Relaxed surfaces of Hf4N (C2/m)

Miller indices refer to the conventional cell with roughly a = 11.7 Å, b = 3.2 Å, c = 5.5 Å, beta = 118.4°. A slab's termination, or an adsorbate's site, needn't be the most stable one. Unless it was free, the lattice is the bulk crystal's, which may come from another functional.

A (100) slab with Hf4 beyond the crystal's formula (12 Hf and 2 N atoms), relaxed in r2SCAN:
14
Lattice="3.2171 0 0 0 5.5936 0 0 0 27.7684" pbc="T T F"
Hf 1.609 0.902 7.576
Hf 0 3.77 7.597
Hf 0 1.849 9.96
Hf 1.609 4.726 10.043
N 0 0.034 11.333
Hf 1.609 0.945 12.606
Hf 0 3.802 12.666
Hf 1.609 4.723 15.103
Hf 0 1.986 15.162
N 1.609 2.897 16.435
Hf 0 3.799 17.726
Hf 1.609 1.082 17.808
Hf 0 2.029 20.192
Hf 1.609 4.755 20.171

A (100) slab (12 Hf and 3 N atoms), relaxed in r2SCAN:
15
Lattice="3.2171 0 0 0 5.5936 0 0 0 27.8455" pbc="T T F"
Hf 1.609 4.842 7.536
Hf 0 1.896 7.624
N 0 0.021 8.836
Hf 1.609 0.92 10.078
Hf 0 3.797 10.101
Hf 1.609 4.703 12.608
Hf 0 1.985 12.674
N 1.609 2.877 13.923
Hf 1.609 1.052 15.237
Hf 0 3.769 15.171
Hf 0 1.958 17.745
Hf 1.609 4.835 17.767
N 0 0.14 19.009
Hf 0 3.859 20.222
Hf 1.609 0.913 20.309

A (100) slab (24 Hf and 6 N atoms), relaxed in r2SCAN:
30
Lattice="6.4341 0 0 3.2171 5.5936 0 0 0 30.3166" pbc="T T F"
N 3.217 5.59 7.893
Hf 6.434 1.829 8.745
Hf 4.798 4.67 8.753
Hf 8.07 4.67 8.753
Hf 3.217 1.885 8.921
Hf 1.627 0.949 11.274
Hf 4.807 0.949 11.274
Hf 3.217 3.663 11.34
Hf 6.435 3.659 11.313
N 1.606 2.776 12.599
N 4.828 2.777 12.6
Hf 3.218 1.879 13.894
Hf 6.433 1.883 13.88
Hf 4.833 4.608 13.927
Hf 8.035 4.61 13.927
Hf 1.608 0.837 16.423
Hf 4.827 0.833 16.437
Hf 3.21 3.702 16.389
Hf 6.442 3.7 16.39
N 3.215 5.532 17.717
N 6.437 5.534 17.718
Hf 3.198 1.768 19.043
Hf 6.453 1.767 19.043
Hf 4.826 4.647 18.976
Hf 8.042 4.65 19.004
Hf 1.608 0.831 21.396
Hf 4.826 0.887 21.571
Hf 3.245 3.64 21.564
Hf 6.407 3.64 21.563
N 4.826 2.72 22.424
